Relaxed structures from a DFT study of interstitial C near the interface of SiO2 on 4H-SiC(11-20)

They can include metastable forms and reference structures, such as a clean host or a free molecule. Learned potentials proposed many of the starting structures, and made any amorphous part.

A periodic cell (C81H4O57Si106, charge +2), relaxed in HSE06:
248
Lattice="10.6618 0 0 0 10.0772 0 0.455 0.5969 26.1351" pbc="T T T"
C 8.104 2.108 0.536
Si 2.799 0.146 0.625
C 2.822 2.069 0.594
C 6.415 9.515 0.611
Si 8.117 0.205 0.721
Si 4.571 5.18 0.73
C 4.551 7.068 0.668
Si 6.342 7.615 0.669
Si 1.021 2.628 0.77
Si 6.331 2.72 0.777
C 0.935 4.524 0.787
C 6.335 4.589 0.834
Si 9.923 5.346 0.797
C 10.051 7.214 0.757
C 1.079 9.507 0.756
Si 1.175 7.664 0.903
Si 9.022 2.724 2.138
Si 5.449 0.143 2.157
Si 0.127 0.166 2.224
Si 3.698 2.661 2.186
C 7.273 7.103 2.229
Si 9.047 7.766 2.24
C 3.675 9.61 2.199
C 9.016 9.653 2.234
C 0.119 2.049 2.265
C 5.461 2.03 2.265
C 3.686 4.545 2.25
C 9.029 4.614 2.28
Si 1.914 5.155 2.292
Si 7.253 5.22 2.316
Si 3.721 7.707 2.253
C 1.988 7.025 2.384
Si 2.803 0.163 3.743
C 2.795 2.054 3.744
C 8.135 2.084 3.723
C 6.36 9.612 3.725
Si 8.129 0.192 3.753
Si 1.016 2.676 3.789
Si 6.354 2.678 3.779
C 1.02 4.557 3.826
C 6.352 4.568 3.822
Si 4.582 5.196 3.781
Si 9.916 5.21 3.807
C 4.617 7.095 3.78
C 9.92 7.11 3.791
Si 1.039 7.716 3.824
Si 6.383 7.729 3.763
C 1.031 9.605 3.766
Si 0.137 0.166 5.298
Si 5.467 0.165 5.273
C 0.131 2.056 5.326
C 5.466 2.057 5.317
Si 3.689 2.681 5.283
Si 9.021 2.691 5.281
C 3.693 4.571 5.323
C 9.024 4.578 5.338
Si 1.921 5.201 5.334
Si 7.249 5.206 5.332
C 7.26 7.102 5.314
Si 3.705 7.722 5.301
Si 9.029 7.732 5.31
C 3.694 9.61 5.292
C 9.019 9.622 5.298
C 1.929 7.096 5.353
Si 2.804 0.168 6.821
Si 8.132 0.173 6.821
C 2.8 2.061 6.833
C 8.13 2.066 6.832
Si 1.025 2.686 6.848
Si 6.354 2.687 6.841
Si 4.588 5.206 6.845
C 4.593 7.1 6.844
Si 6.365 7.728 6.832
C 1.028 9.615 6.848
C 6.357 9.615 6.828
C 1.031 4.574 6.878
C 6.361 4.575 6.872
Si 9.92 5.209 6.854
C 9.924 7.104 6.856
Si 1.037 7.727 6.86
C 5.463 2.065 8.388
C 10.793 2.067 8.4
Si 3.687 2.687 8.358
Si 9.02 2.692 8.359
C 3.701 4.575 8.395
C 9.032 4.58 8.399
Si 1.929 5.209 8.396
Si 7.256 5.21 8.387
C 1.93 7.104 8.404
C 7.26 7.104 8.382
Si 3.704 7.727 8.362
Si 9.031 7.732 8.368
C 3.691 9.615 8.372
C 9.023 9.618 8.369
Si 5.465 10.249 8.355
Si 10.798 10.251 8.37
C 2.79 2.062 9.899
C 8.123 2.069 9.906
Si 1.023 2.693 9.923
Si 6.346 2.691 9.914
C 6.373 4.58 9.943
Si 4.596 5.207 9.915
Si 9.934 5.209 9.912
C 4.6 7.101 9.902
C 9.94 7.102 9.918
Si 1.047 7.735 9.919
Si 6.37 7.733 9.894
C 1.021 9.624 9.925
C 6.353 9.621 9.909
Si 2.798 10.247 9.893
Si 8.127 10.252 9.878
C 1.044 4.581 9.956
Si 3.668 2.688 11.414
Si 9.008 2.703 11.415
C 7.291 7.108 11.444
Si 3.715 7.72 11.414
Si 9.05 7.741 11.406
C 3.681 9.608 11.444
C 9.018 9.622 11.427
Si 5.44 10.257 11.425
Si 10.793 10.265 11.444
C 5.437 2.072 11.465
C 10.774 2.087 11.498
C 3.716 4.57 11.471
C 9.054 4.589 11.469
Si 1.951 5.217 11.475
Si 7.274 5.21 11.459
C 1.938 7.11 11.471
C 2.737 2.046 12.914
C 8.048 2.049 12.921
C 4.659 7.043 12.905
Si 6.374 7.745 12.927
Si 8.058 10.256 12.894
Si 1.028 2.73 13.015
Si 6.305 2.701 13.002
C 6.422 4.584 13.043
Si 4.63 5.167 13.002
Si 9.972 5.206 12.982
C 9.979 7.099 13.025
Si 1.109 7.759 13.012
C 1.007 9.635 13.003
C 6.305 9.63 12.972
Si 2.784 10.244 12.967
C 1.103 4.632 13.087
Si 8.896 7.857 14.247
Si 3.579 2.62 14.425
Si 8.906 2.64 14.371
Si 3.881 7.707 14.396
C 8.979 9.637 14.406
C 10.676 2.042 14.526
C 5.363 2.06 14.55
C 9.094 4.532 14.522
Si 7.327 5.284 14.542
C 7.282 7.16 14.531
C 3.726 9.548 14.471
Si 10.721 10.219 14.488
C 3.768 4.519 14.588
Si 2.07 5.36 14.598
C 2.091 7.232 14.551
Si 5.455 10.243 14.557
H 8.429 9.943 15.299
H 2.876 2.137 15.635
O 4.775 7.305 15.74
O 5.524 2.714 15.834
O 0.538 9.458 15.847
O 6.228 9.499 15.809
O 3.052 9.551 15.77
O 8.349 2.144 15.882
O 10.803 2.667 15.907
Si 10.335 4.419 15.883
O 6.464 5.033 15.895
O 1.104 5.082 15.921
Si 5.016 4.289 16.005
Si 6.296 7.866 16.009
Si 1.823 8.456 15.973
O 9.625 7.156 16.326
Si 9.39 2.545 17.043
O 9.561 4.153 17.289
O 4.368 4.588 17.428
C 9.687 6.994 17.449
O 1.671 7.682 17.361
O 6.957 7.551 17.452
O 9.47 1.742 18.369
Si 4.542 4.264 19.004
Si 1.724 7.818 18.985
Si 7.139 8.149 18.985
O 8.576 8.917 19.041
O 3.295 8.054 19.24
O 5.829 9.065 19.174
O 3.967 2.809 19.291
O 6.111 4.281 19.36
O 0.591 8.918 19.366
O 3.705 10.44 19.628
O 1.39 6.474 19.812
O 3.731 5.328 19.872
Si 4.386 9.036 19.902
Si 9.254 2.016 19.997
Si 9.82 9.176 20.087
O 7.725 2.418 20.202
O 7.184 7.071 20.162
Si 3.293 1.743 20.273
O 1.702 1.971 20.252
O 9.681 0.615 20.609
O 10.167 3.175 20.616
Si 6.845 3.685 20.681
Si 2.451 5.703 20.783
Si 0.968 2.976 21.285
O 7.721 4.858 21.33
O 1.712 4.4 21.352
O 9.722 8.322 21.428
O 4.572 8.648 21.447
Si 7.153 6.338 21.615
O 3.715 1.773 21.822
O 5.767 3.253 21.768
O 2.997 6.607 22.007
O 5.627 6.348 22.152
Si 4.384 7.354 22.405
Si 4.995 2.196 22.698
O 0.969 2.329 22.768
O 8.073 6.989 22.763
Si 8.975 8.322 22.865
O 5.925 0.93 22.991
O 7.999 9.57 23.141
Si 7.208 0.658 23.941
O 8.094 2.018 23.949
O 4.388 7.862 23.925
O 10.126 8.252 23.997
O 4.533 2.881 24.064
O 10.037 3.777 24.068
Si 0.852 3.138 24.169
O 2.229 4.006 24.341
O 7.591 4.548 24.462
Si 8.648 3.298 24.773
Si 3.635 3.657 25.14
Si 3.955 8.336 25.397
Si 10.302 8.968 25.429
O 6.487 10.464 25.393
O 4.317 5.08 25.55
Si 7.769 5.781 25.529
O 7.449 7.401 25.483
O 3.872 9.973 25.493
O 9.147 10.099 25.539
O 0.765 2.448 25.635
O 0.964 9.943 25.552
H 6.014 2.877 25.749
O 9.376 5.636 25.704
O 2.47 7.732 25.723
H 1.915 5.522 26.051

A periodic cell (C81H4O57Si106, charge +1, net moment 1 μB), relaxed in HSE06:
248
Lattice="10.6618 0 0 0 10.0772 0 0.455 0.5969 26.1351" pbc="T T T"
C 8.104 2.106 0.542
Si 2.798 0.145 0.632
C 2.827 2.068 0.597
C 6.415 9.511 0.624
Si 8.116 0.202 0.731
Si 4.572 5.181 0.737
C 4.55 7.069 0.669
Si 6.342 7.613 0.678
Si 1.026 2.631 0.785
Si 6.33 2.719 0.785
C 0.936 4.525 0.796
C 6.336 4.588 0.839
Si 9.922 5.345 0.805
C 10.049 7.213 0.759
C 1.077 9.507 0.76
Si 1.173 7.663 0.905
Si 9.021 2.723 2.149
Si 5.447 0.142 2.169
Si 0.126 0.165 2.233
Si 3.698 2.661 2.194
C 7.271 7.102 2.235
Si 9.046 7.766 2.247
C 3.673 9.61 2.204
C 9.015 9.652 2.242
C 0.119 2.049 2.274
C 5.461 2.03 2.271
C 3.684 4.545 2.254
C 9.027 4.614 2.285
Si 1.913 5.156 2.301
Si 7.251 5.219 2.325
Si 3.719 7.707 2.258
C 1.985 7.026 2.386
C 2.793 2.055 3.748
C 8.133 2.084 3.73
C 6.356 9.612 3.732
Si 2.8 0.163 3.753
Si 8.126 0.192 3.765
Si 1.012 2.676 3.802
Si 6.351 2.678 3.79
C 1.017 4.557 3.831
C 6.349 4.568 3.826
Si 4.579 5.196 3.789
Si 9.912 5.21 3.816
C 4.613 7.095 3.783
C 9.917 7.111 3.794
Si 1.036 7.716 3.831
Si 6.379 7.728 3.772
C 1.028 9.605 3.772
Si 0.132 0.167 5.31
Si 5.463 0.165 5.285
C 0.127 2.057 5.334
C 5.462 2.058 5.323
Si 3.685 2.681 5.294
Si 9.017 2.692 5.295
C 3.688 4.571 5.326
C 9.019 4.578 5.341
Si 1.915 5.202 5.344
Si 7.244 5.207 5.341
C 7.255 7.103 5.317
Si 3.7 7.722 5.31
Si 9.024 7.733 5.319
C 3.689 9.611 5.297
C 9.014 9.623 5.305
C 1.924 7.096 5.356
Si 2.798 0.168 6.834
Si 8.126 0.174 6.837
C 2.794 2.062 6.838
C 8.125 2.068 6.843
C 4.586 7.101 6.846
Si 6.359 7.729 6.842
C 6.351 9.617 6.834
Si 1.018 2.687 6.863
Si 6.349 2.688 6.854
C 1.023 4.575 6.88
C 6.353 4.576 6.873
Si 4.58 5.207 6.855
Si 9.912 5.211 6.863
C 9.916 7.107 6.857
Si 1.03 7.728 6.869
C 1.021 9.616 6.853
C 5.458 2.066 8.396
C 10.787 2.068 8.41
Si 3.681 2.688 8.371
Si 9.013 2.693 8.382
C 3.69 4.577 8.395
C 9.021 4.581 8.399
Si 1.917 5.21 8.403
Si 7.246 5.213 8.394
C 1.921 7.105 8.403
C 7.252 7.107 8.382
Si 3.696 7.728 8.372
Si 9.024 7.734 8.379
C 3.685 9.616 8.377
C 9.014 9.622 8.379
Si 5.46 10.249 8.37
Si 10.79 10.252 8.384
C 2.787 2.063 9.905
C 8.119 2.072 9.927
Si 1.015 2.694 9.944
Si 6.343 2.693 9.931
C 6.36 4.582 9.938
Si 4.584 5.21 9.922
Si 9.918 5.217 9.917
C 4.592 7.102 9.901
C 9.924 7.11 9.916
Si 1.033 7.735 9.925
Si 6.364 7.734 9.905
C 1.014 9.627 9.929
C 6.346 9.624 9.915
Si 2.791 10.247 9.909
Si 8.121 10.254 9.905
C 1.029 4.582 9.951
Si 3.67 2.686 11.428
C 7.279 7.114 11.44
Si 3.706 7.721 11.422
Si 9.046 7.747 11.436
C 9.006 9.634 11.445
Si 5.441 10.26 11.443
C 5.446 2.075 11.479
C 10.772 2.088 11.515
Si 9.003 2.7 11.455
C 3.696 4.569 11.465
C 9.03 4.587 11.462
Si 1.933 5.219 11.473
Si 7.252 5.22 11.458
C 1.931 7.11 11.461
C 3.678 9.61 11.451
Si 10.783 10.264 11.459
C 2.737 2.042 12.914
Si 9.954 5.247 12.948
C 4.647 7.046 12.9
Si 6.377 7.755 12.94
C 8.087 2.07 13.002
Si 1.027 2.732 13.047
Si 6.325 2.698 13.029
C 6.378 4.583 13.021
Si 4.596 5.171 12.999
C 9.952 7.125 12.983
Si 1.079 7.749 13.002
C 1.003 9.624 12.996
C 6.302 9.645 12.98
Si 2.771 10.237 12.98
Si 8.076 10.249 12.962
C 1.08 4.632 13.062
Si 3.575 2.602 14.431
Si 8.987 2.743 14.44
Si 3.861 7.692 14.398
C 8.983 9.593 14.438
C 9.024 4.625 14.5
Si 7.261 5.33 14.489
C 2.071 7.212 14.542
C 7.259 7.183 14.495
Si 9.002 7.755 14.463
C 3.712 9.534 14.484
Si 10.702 10.216 14.477
C 10.727 2.042 14.577
C 5.362 2.054 14.56
C 3.73 4.505 14.593
Si 2.011 5.333 14.598
Si 5.444 10.233 14.568
H 8.482 9.944 15.347
H 2.894 2.096 15.638
O 4.764 7.283 15.734
O 0.95 5.043 15.845
Si 10.052 5.442 15.785
O 9.741 7.021 15.787
O 0.559 9.495 15.844
O 3.055 9.496 15.792
O 6.205 9.487 15.825
O 5.504 2.707 15.851
O 6.44 5.025 15.867
O 8.478 2.333 15.991
O 0.384 2.382 15.991
Si 4.996 4.286 15.992
Si 6.296 7.845 15.975
Si 1.782 8.433 15.961
Si 9.748 2.547 16.958
O 1.636 7.643 17.349
C 9.544 4.525 17.447
O 4.361 4.595 17.426
O 6.956 7.504 17.422
O 9.743 1.928 18.393
O 9.163 4.948 18.46
Si 7.155 8.107 18.933
Si 4.543 4.269 18.992
Si 1.717 7.799 18.956
O 8.599 8.855 19.006
O 3.286 8.052 19.226
O 5.846 9.03 19.152
O 3.955 2.821 19.293
O 6.11 4.284 19.355
O 0.606 8.903 19.377
O 3.743 10.441 19.617
O 1.394 6.451 19.801
O 3.75 5.335 19.878
Si 4.4 9.019 19.87
Si 9.321 2.053 19.979
O 7.783 2.457 20.112
O 7.185 7.05 20.142
Si 9.818 9.163 20.052
Si 3.307 1.733 20.264
O 1.711 1.954 20.277
O 9.655 0.61 20.545
Si 6.872 3.677 20.65
O 10.186 3.17 20.734
Si 2.464 5.701 20.779
Si 1.011 2.961 21.33
O 7.721 4.853 21.333
O 1.753 4.388 21.37
O 9.721 8.345 21.422
O 4.58 8.643 21.424
Si 7.153 6.337 21.598
O 5.821 3.197 21.744
O 3.729 1.771 21.815
O 2.998 6.615 22.004
O 5.631 6.349 22.153
Si 4.389 7.361 22.393
Si 5.009 2.189 22.691
O 8.075 6.993 22.746
O 1.023 2.308 22.81
Si 8.975 8.327 22.853
O 5.911 0.913 23.018
O 7.997 9.57 23.149
O 4.385 7.873 23.917
Si 7.204 0.651 23.954
O 8.085 2.015 23.957
O 4.538 2.907 24.042
O 10.12 8.255 23.996
O 10.042 3.757 24.07
Si 0.862 3.132 24.192
O 2.228 4.015 24.364
O 7.598 4.547 24.467
Si 8.649 3.292 24.778
Si 3.644 3.659 25.141
Si 3.955 8.337 25.394
Si 10.298 8.966 25.43
O 6.485 10.46 25.407
Si 7.772 5.778 25.536
O 7.452 7.398 25.49
O 3.869 9.974 25.497
O 9.143 10.098 25.546
O 4.323 5.082 25.554
O 0.96 9.944 25.555
O 0.766 2.446 25.656
O 9.38 5.631 25.707
O 2.469 7.734 25.723
H 6.014 2.879 25.755
H 1.915 5.521 26.06

A periodic cell (C81H4O57Si106), relaxed in HSE06:
248
Lattice="10.6618 0 0 0 10.0772 0 0.455 0.5969 26.1351" pbc="T T T"
C 8.105 2.108 0.543
Si 2.8 0.146 0.63
C 2.829 2.07 0.594
C 6.416 9.514 0.622
Si 8.117 0.205 0.731
Si 4.573 5.183 0.736
C 4.55 7.071 0.668
Si 6.342 7.615 0.677
Si 1.026 2.631 0.777
Si 6.332 2.721 0.784
C 0.936 4.527 0.793
C 6.337 4.591 0.838
Si 9.923 5.348 0.805
C 10.05 7.216 0.759
C 1.077 9.509 0.759
Si 1.174 7.666 0.905
Si 9.022 2.725 2.148
Si 5.449 0.144 2.168
Si 0.127 0.168 2.231
Si 3.699 2.663 2.192
C 7.271 7.104 2.234
Si 9.047 7.768 2.246
C 3.674 9.612 2.202
C 9.015 9.655 2.242
C 5.462 2.032 2.269
C 0.121 2.052 2.269
C 3.685 4.547 2.253
C 9.028 4.616 2.284
Si 1.913 5.158 2.3
Si 7.251 5.221 2.324
Si 3.72 7.709 2.257
C 1.985 7.028 2.385
C 2.794 2.057 3.746
C 8.134 2.087 3.729
C 6.357 9.615 3.731
Si 2.801 0.165 3.752
Si 8.127 0.194 3.766
Si 1.013 2.678 3.8
Si 6.351 2.68 3.79
C 1.018 4.56 3.828
C 6.35 4.57 3.825
Si 4.579 5.198 3.79
Si 9.913 5.212 3.817
C 4.614 7.098 3.781
C 9.917 7.113 3.792
Si 1.037 7.718 3.831
Si 6.38 7.731 3.772
C 1.028 9.608 3.77
Si 0.133 0.169 5.311
Si 5.464 0.168 5.287
C 0.128 2.059 5.33
C 5.463 2.06 5.321
Si 3.685 2.684 5.295
Si 9.017 2.694 5.296
C 3.688 4.574 5.324
C 9.02 4.581 5.339
Si 1.915 5.204 5.345
Si 7.244 5.209 5.343
C 7.256 7.105 5.315
Si 3.701 7.724 5.311
Si 9.025 7.735 5.32
C 3.689 9.613 5.295
C 9.014 9.626 5.304
C 1.925 7.099 5.354
Si 2.799 0.171 6.836
Si 8.127 0.177 6.84
C 2.795 2.065 6.835
C 8.126 2.07 6.84
C 4.587 7.103 6.844
Si 6.36 7.731 6.844
C 6.352 9.619 6.832
Si 1.018 2.689 6.865
Si 6.349 2.69 6.857
C 1.024 4.578 6.877
C 6.354 4.579 6.872
Si 4.58 5.209 6.858
Si 9.912 5.213 6.866
C 9.917 7.109 6.854
Si 1.031 7.73 6.871
C 1.022 9.619 6.85
C 5.459 2.069 8.394
C 10.788 2.071 8.406
Si 3.681 2.69 8.374
Si 9.013 2.696 8.385
C 3.691 4.579 8.393
C 9.022 4.585 8.397
Si 1.917 5.212 8.407
Si 7.247 5.215 8.399
C 1.922 7.108 8.4
C 7.252 7.11 8.38
Si 3.697 7.73 8.375
Si 9.026 7.736 8.383
C 3.685 9.618 8.375
C 9.015 9.625 8.376
Si 5.46 10.252 8.374
Si 10.791 10.255 8.387
C 2.787 2.066 9.902
C 8.12 2.075 9.923
Si 1.014 2.697 9.95
Si 6.344 2.696 9.935
C 1.029 4.585 9.947
C 6.36 4.585 9.936
Si 4.585 5.212 9.927
Si 9.917 5.218 9.926
C 4.593 7.105 9.898
C 9.924 7.113 9.912
Si 1.033 7.737 9.928
Si 6.366 7.736 9.91
C 1.014 9.629 9.925
C 6.346 9.626 9.913
Si 2.791 10.25 9.912
Si 8.122 10.258 9.909
Si 3.67 2.689 11.431
C 7.28 7.117 11.436
Si 3.705 7.722 11.425
Si 9.049 7.748 11.441
C 3.679 9.612 11.449
C 9.006 9.637 11.441
Si 5.441 10.263 11.447
C 5.446 2.078 11.477
C 10.773 2.091 11.51
Si 9.003 2.705 11.461
C 3.696 4.572 11.463
C 9.034 4.592 11.462
Si 1.929 5.219 11.48
Si 7.256 5.22 11.464
C 1.932 7.111 11.456
Si 10.782 10.268 11.463
C 2.736 2.045 12.909
C 4.649 7.048 12.896
Si 6.381 7.755 12.945
C 8.089 2.077 12.996
Si 6.332 2.703 13.033
C 6.378 4.586 13.02
Si 4.596 5.172 13.005
Si 9.946 5.244 12.978
C 9.953 7.127 12.976
Si 1.075 7.751 13.003
C 1.002 9.626 12.991
C 6.304 9.647 12.978
Si 2.767 10.241 12.982
Si 8.079 10.257 12.966
Si 1.021 2.735 13.058
C 1.077 4.634 13.056
Si 3.572 2.605 14.43
Si 3.858 7.694 14.396
C 8.984 9.594 14.431
Si 8.99 2.749 14.455
C 9.035 4.637 14.513
Si 7.281 5.324 14.495
C 2.072 7.217 14.533
C 7.264 7.183 14.491
Si 9.014 7.754 14.47
C 3.713 9.536 14.482
Si 10.697 10.23 14.478
C 10.731 2.043 14.577
C 5.36 2.056 14.558
C 3.722 4.509 14.59
Si 1.988 5.335 14.607
Si 5.445 10.235 14.569
H 8.492 9.954 15.341
H 2.886 2.091 15.63
O 4.764 7.282 15.727
O 5.489 2.708 15.85
O 0.945 5.063 15.839
O 9.755 7.053 15.779
O 0.565 9.5 15.835
O 3.06 9.489 15.791
O 6.202 9.482 15.822
O 6.428 5.031 15.856
Si 10.018 5.448 15.912
O 8.474 2.283 15.96
O 0.364 2.379 15.979
Si 4.991 4.29 15.987
Si 6.299 7.839 15.968
Si 1.776 8.432 15.953
Si 9.72 2.629 16.974
O 1.642 7.649 17.348
C 9.532 4.486 17.445
O 4.362 4.593 17.427
O 6.947 7.496 17.418
O 9.687 1.836 18.354
O 9.098 4.818 18.523
Si 7.162 8.087 18.928
Si 4.55 4.268 18.992
Si 1.715 7.8 18.953
O 8.602 8.835 19.008
O 3.286 8.054 19.226
O 5.853 9.016 19.152
O 3.964 2.819 19.299
O 6.112 4.291 19.362
O 0.611 8.905 19.383
O 3.766 10.439 19.63
O 1.399 6.458 19.81
Si 9.31 2.042 19.921
O 3.75 5.33 19.88
Si 4.41 9.008 19.866
Si 9.818 9.171 20.044
O 7.768 2.423 20.138
O 7.169 7.048 20.155
Si 3.316 1.731 20.266
O 1.721 1.936 20.278
O 9.645 0.609 20.548
Si 6.892 3.673 20.639
O 10.182 3.141 20.711
Si 2.46 5.691 20.775
Si 0.996 2.948 21.306
O 1.746 4.376 21.361
O 7.727 4.844 21.352
O 9.726 8.348 21.421
O 4.583 8.625 21.424
Si 7.158 6.326 21.601
O 5.827 3.209 21.742
O 3.733 1.774 21.822
O 3.002 6.592 22.012
O 5.64 6.339 22.176
Si 4.391 7.345 22.39
Si 5.018 2.201 22.68
O 1.018 2.309 22.801
O 8.079 6.99 22.751
Si 8.977 8.326 22.844
O 5.913 0.92 23.019
O 7.997 9.564 23.159
Si 7.205 0.652 23.949
O 4.38 7.869 23.916
O 8.092 2.012 23.963
O 4.548 2.911 24.042
O 10.12 8.255 23.995
O 10.046 3.764 24.076
Si 0.865 3.132 24.179
O 2.231 4.016 24.362
O 7.599 4.545 24.47
Si 8.653 3.292 24.775
Si 3.647 3.659 25.134
Si 3.955 8.336 25.389
Si 10.299 8.966 25.426
O 6.487 10.463 25.406
Si 7.773 5.78 25.532
O 7.45 7.4 25.491
O 3.869 9.973 25.496
O 9.148 10.1 25.55
O 0.771 2.446 25.647
O 4.322 5.084 25.555
O 0.963 9.942 25.553
O 9.38 5.638 25.707
O 2.469 7.734 25.725
H 6.016 2.881 25.754
H 1.915 5.523 26.058

A periodic cell (C81H4O57Si106), relaxed in HSE06:
248
Lattice="10.6618 0 0 0 10.0772 0 0.455 0.5969 26.1351" pbc="T T T"
C 2.851 2.058 0.549
C 8.106 2.094 0.539
Si 2.803 0.131 0.609
C 6.415 9.498 0.642
Si 8.114 0.192 0.735
Si 1.038 2.617 0.737
Si 4.568 5.175 0.735
C 4.548 7.061 0.674
Si 6.341 7.6 0.682
C 1.076 9.499 0.747
Si 6.334 2.708 0.785
C 0.938 4.513 0.772
C 6.333 4.578 0.835
Si 9.922 5.335 0.796
C 10.047 7.204 0.758
Si 1.172 7.656 0.897
Si 9.025 2.716 2.14
Si 5.445 0.135 2.175
Si 0.127 0.161 2.224
C 0.13 2.046 2.246
Si 3.699 2.653 2.175
C 7.269 7.094 2.239
Si 9.044 7.76 2.246
C 3.667 9.607 2.197
C 9.015 9.647 2.244
C 5.461 2.024 2.271
C 3.681 4.538 2.25
C 9.027 4.608 2.279
Si 1.908 5.149 2.289
Si 7.248 5.211 2.321
Si 3.714 7.703 2.256
C 1.979 7.021 2.382
Si 2.794 0.163 3.748
C 2.79 2.055 3.737
C 8.133 2.085 3.726
C 6.351 9.612 3.738
Si 8.123 0.192 3.767
Si 1.009 2.675 3.789
Si 6.347 2.677 3.79
C 1.011 4.557 3.822
C 6.344 4.568 3.825
Si 4.571 5.194 3.789
Si 9.906 5.209 3.814
C 4.605 7.096 3.784
C 9.91 7.11 3.795
Si 1.03 7.715 3.829
Si 6.373 7.727 3.774
C 1.022 9.606 3.77
Si 0.125 0.172 5.312
Si 5.455 0.171 5.291
C 0.122 2.063 5.329
C 5.456 2.063 5.323
Si 3.676 2.686 5.293
Si 9.01 2.697 5.297
C 3.678 4.577 5.325
C 9.011 4.584 5.34
Si 1.904 5.206 5.343
Si 7.234 5.212 5.343
C 7.245 7.108 5.32
Si 3.69 7.728 5.313
Si 9.015 7.738 5.321
C 3.679 9.618 5.297
C 9.005 9.629 5.309
C 1.913 7.103 5.357
Si 2.787 0.179 6.84
Si 8.116 0.185 6.844
C 2.784 2.073 6.839
C 8.116 2.079 6.845
C 4.573 7.112 6.85
Si 6.347 7.739 6.847
C 6.34 9.628 6.839
Si 1.006 2.697 6.871
Si 6.337 2.698 6.861
C 1.011 4.586 6.879
C 6.341 4.587 6.874
Si 4.567 5.217 6.86
Si 9.899 5.222 6.868
C 9.903 7.118 6.858
Si 1.017 7.739 6.874
C 1.009 9.628 6.859
Si 10.777 0.192 8.399
C 5.444 2.083 8.402
C 10.775 2.086 8.423
Si 3.666 2.703 8.383
Si 8.999 2.71 8.394
C 3.674 4.592 8.398
C 9.006 4.598 8.401
Si 1.9 5.225 8.411
Si 7.231 5.228 8.401
C 1.905 7.122 8.409
C 7.236 7.123 8.384
Si 3.68 7.744 8.379
Si 9.01 7.75 8.384
C 3.67 9.633 8.384
C 9 9.64 8.386
Si 5.446 10.266 8.381
C 2.77 2.084 9.919
C 8.103 2.096 9.938
Si 6.325 2.715 9.945
C 6.341 4.603 9.94
Si 4.564 5.229 9.932
Si 9.9 5.239 9.928
C 4.573 7.123 9.905
C 9.907 7.133 9.913
Si 1.016 7.757 9.938
Si 6.347 7.755 9.912
C 6.329 9.646 9.923
C 0.996 9.65 9.947
Si 2.774 10.269 9.924
Si 8.106 10.279 9.919
Si 0.996 2.716 9.976
C 1.011 4.604 9.954
C 7.262 7.141 11.436
Si 3.684 7.745 11.432
Si 9.031 7.776 11.437
C 5.423 2.102 11.493
Si 3.64 2.711 11.454
Si 8.988 2.732 11.477
C 3.672 4.593 11.47
C 9.014 4.618 11.466
Si 1.905 5.237 11.49
Si 7.237 5.244 11.464
C 1.909 7.137 11.473
C 3.658 9.636 11.465
C 8.989 9.665 11.454
Si 5.423 10.287 11.459
Si 10.764 10.299 11.492
C 10.757 2.12 11.557
C 2.702 2.068 12.947
C 4.633 7.074 12.898
Si 6.364 7.785 12.942
C 8.08 2.116 13.021
Si 6.316 2.729 13.045
C 6.359 4.612 13.019
Si 4.579 5.197 13.005
Si 9.926 5.279 12.973
C 9.934 7.163 12.965
Si 1.052 7.792 13.021
C 0.975 9.677 13.039
C 6.291 9.677 12.989
Si 2.748 10.266 13.004
Si 8.067 10.296 12.979
C 1.05 4.649 13.067
Si 0.98 2.747 13.157
Si 3.841 7.716 14.398
Si 8.995 7.805 14.446
Si 3.562 2.63 14.45
Si 8.973 2.799 14.492
C 9.011 4.683 14.514
Si 7.262 5.362 14.485
C 2.055 7.239 14.541
C 7.251 7.216 14.48
C 3.7 9.557 14.495
C 8.967 9.64 14.451
C 5.348 2.078 14.573
C 3.708 4.533 14.588
Si 1.977 5.357 14.596
Si 5.434 10.253 14.587
Si 10.678 10.294 14.554
C 10.691 2.091 14.775
H 8.438 9.962 15.355
H 2.883 2.131 15.665
O 9.774 7.121 15.732
O 4.746 7.294 15.723
O 0.918 5.051 15.805
O 6.413 5.06 15.843
O 3.042 9.511 15.801
O 6.187 9.489 15.837
O 5.474 2.739 15.861
Si 10.014 5.524 15.86
O 0.553 9.506 15.881
O 8.454 2.364 16.01
Si 4.978 4.324 15.982
Si 6.283 7.842 15.965
Si 1.768 8.44 15.975
Si 9.937 2.34 16.715
O 4.344 4.64 17.413
O 6.942 7.428 17.384
O 1.673 7.638 17.362
O 10.14 3.702 17.645
C 9.63 4.961 17.585
O 9.912 1.398 18.039
O 9.162 5.484 18.545
Si 7.184 7.966 18.908
Si 4.562 4.291 18.969
Si 1.74 7.819 18.969
O 8.626 8.689 18.974
O 5.902 8.922 19.13
O 3.275 8.208 19.238
O 3.904 2.87 19.263
O 6.127 4.273 19.304
O 0.607 8.883 19.388
Si 9.456 1.935 19.559
O 7.957 2.527 19.656
O 1.468 6.472 19.827
O 4.102 10.514 19.805
O 3.823 5.382 19.876
Si 4.504 8.989 19.913
Si 9.798 9.12 20.012
O 7.137 6.956 20.157
O 1.813 1.75 20.296
Si 3.417 1.758 20.302
O 9.566 0.58 20.405
O 10.318 3.029 20.383
Si 7.043 3.594 20.451
Si 2.503 5.648 20.766
Si 1.033 2.856 21.186
O 1.791 4.287 21.233
O 7.795 4.756 21.281
O 9.71 8.374 21.43
O 4.664 8.486 21.433
O 6.105 2.924 21.572
Si 7.187 6.216 21.589
O 3.763 1.991 21.858
O 3.037 6.485 22.054
O 5.681 6.196 22.218
Si 4.441 7.225 22.416
Si 5.135 2.238 22.649
O 0.94 2.309 22.716
O 8.107 6.921 22.722
Si 8.954 8.291 22.843
O 5.853 0.875 23.086
O 7.947 9.506 23.18
O 4.409 7.797 23.928
Si 7.18 0.613 23.969
O 8.07 1.977 23.967
O 4.717 3.074 23.969
O 10.097 8.234 23.997
Si 0.865 3.106 24.119
O 10.04 3.742 24.065
O 2.269 3.943 24.282
O 7.598 4.523 24.467
Si 8.648 3.264 24.765
Si 3.695 3.659 25.074
Si 3.96 8.305 25.383
Si 10.288 8.95 25.423
O 6.474 10.446 25.434
Si 7.77 5.762 25.528
O 7.446 7.384 25.492
O 0.953 9.927 25.545
O 3.866 9.944 25.48
O 0.788 2.434 25.601
O 4.296 5.099 25.556
O 9.137 10.084 25.552
O 9.378 5.625 25.7
O 2.468 7.717 25.72
H 6.015 2.861 25.761
H 1.918 5.518 26.04
